Relaxed structures: I-4 ZnGa2S4(100) on P4/nmm Ba2OTe(001)

1 cell of ZnGa2S4(100) on 2 of Ba2OTe(001), with [010] along [100]; the film is strained by −2.5% and −4.5% in the plane and +3.8% along its normal. The learned potential PET-MAD placed the film on the substrate, for up to three pairs of terminations. DFT then relaxed up to 6 Å on each side of the interface, with the rest of the substrate held and the rest of the film rigid, and the same atoms of each slab alone.

The interface (16 Ba, 14 Ga, 8 O, 28 S, 8 Te and 7 Zn atoms), relaxed in r2SCAN+rVV10:
81
Lattice="5.0417 0 0 0 10.0835 0 0 0 51.84" pbc="T T F"
Ba 0.003 2.524 6.53
Ba 0.003 7.565 6.53
Te 2.523 0.003 6.852
Te 2.523 5.045 6.852
O 0.005 2.526 8.911
O 0.005 7.567 8.911
Ba 5.036 0 9.816
Ba 2.514 2.521 9.812
Ba 5.036 5.042 9.816
Ba 2.514 7.563 9.812
O 2.521 0 10.693
O 2.521 5.042 10.693
Te 0 2.521 12.778
Te 0 7.563 12.778
Ba 2.521 0 13.132
Ba 2.521 5.042 13.132
Ba 0 2.521 16.446
Ba 0 7.563 16.446
Te 2.521 0 16.8
Te 2.521 5.042 16.8
O 0 2.521 18.885
O 0 7.563 18.885
Ba 5.039 0.002 19.771
Ba 2.52 2.527 19.784
Ba 5.034 5.04 19.805
Ba 2.517 7.556 19.792
O 2.509 5.045 20.72
O 2.518 10.081 20.68
Te 5.013 2.491 22.68
Te 0.012 7.596 22.753
Ba 2.526 0.004 23.06
Ba 2.498 5.022 23.129
S 5.035 5.182 25.714
S 2.679 2.295 25.821
Ga 3.963 3.745 26.988
Zn 1.061 5.967 27.464
Ga 1.646 1.568 27.588
S 2.627 4.843 28.627
S 2.646 9.911 28.589
S 0.061 2.59 28.697
S 5.011 7.593 28.651
Ga 3.82 6.181 30
Ga 1.321 8.753 30.041
Zn 3.867 1.196 30.055
S 0.115 4.904 31.335
S 2.495 2.52 31.381
S 2.674 7.555 31.394
S 0.009 9.916 31.474
Ga 1.319 1.163 32.758
Ga 3.84 3.724 32.759
Zn 1.319 6.276 32.759
S 0.144 2.525 34.134
S 5.016 7.57 34.122
S 2.633 9.946 34.075
S 2.526 4.904 34.182
Zn 3.84 1.234 35.498
Ga 3.84 6.205 35.497
Ga 1.319 8.765 35.498
S 0.112 4.905 36.814
S 2.495 2.528 36.861
S 2.665 7.566 36.873
S 0.006 9.946 36.921
Ga 1.319 1.163 38.235
Ga 3.84 3.724 38.236
Zn 1.319 6.276 38.237
S 2.633 9.933 39.536
S 0.145 2.52 39.615
S 5.014 7.562 39.601
S 2.528 4.908 39.66
Zn 3.811 1.218 40.955
Ga 3.866 6.188 40.989
Ga 1.33 8.75 40.96
S 0.04 4.835 42.327
S 2.607 2.594 42.355
S 2.676 7.58 42.352
S 0 9.915 42.401
Ga 1 1.551 43.413
Zn 1.61 5.918 43.523
Ga 3.815 3.791 44.02
S 0.013 2.3 45.173
S 2.644 5.136 45.275

The strained slab of I-4 ZnGa2S4(100) alone (14 Ga, 28 S and 7 Zn atoms), relaxed in r2SCAN+rVV10:
49
Lattice="5.0417 0 0 0 10.0835 0 0 0 33.6" pbc="T T F"
S 5.026 5.157 7.021
S 2.625 2.308 7.128
Ga 3.866 3.798 8.269
Zn 1.04 5.911 8.777
Ga 1.639 1.559 8.887
S 0.032 2.592 9.943
S 2.64 9.916 9.896
S 2.603 4.833 9.981
S 5.012 7.582 9.95
Zn 3.873 1.216 11.345
Ga 3.819 6.191 11.311
Ga 1.313 8.752 11.341
S 0.115 4.905 12.639
S 2.494 2.521 12.683
S 2.671 7.566 12.701
S 0.003 9.927 12.766
Ga 1.319 1.163 14.059
Ga 3.84 3.724 14.06
Zn 1.319 6.276 14.061
S 0.144 2.525 15.436
S 5.016 7.57 15.424
S 2.633 9.947 15.376
S 2.527 4.904 15.483
Zn 3.84 1.234 16.8
Ga 3.84 6.205 16.798
Ga 1.32 8.765 16.799
S 0.112 4.905 18.115
S 2.495 2.528 18.162
S 2.665 7.567 18.175
S 0.006 9.946 18.222
Ga 1.319 1.163 19.537
Ga 3.84 3.724 19.538
Zn 1.319 6.276 19.539
S 2.633 9.933 20.838
S 0.145 2.521 20.916
S 5.014 7.562 20.902
S 2.528 4.909 20.961
Zn 3.811 1.219 22.256
Ga 3.866 6.188 22.291
Ga 1.331 8.75 22.262
S 0.04 4.835 23.629
S 2.607 2.594 23.656
S 2.676 7.58 23.654
S 0 9.915 23.702
Ga 1 1.551 24.715
Zn 1.61 5.919 24.825
Ga 3.815 3.791 25.321
S 0.013 2.3 26.474
S 2.644 5.137 26.576
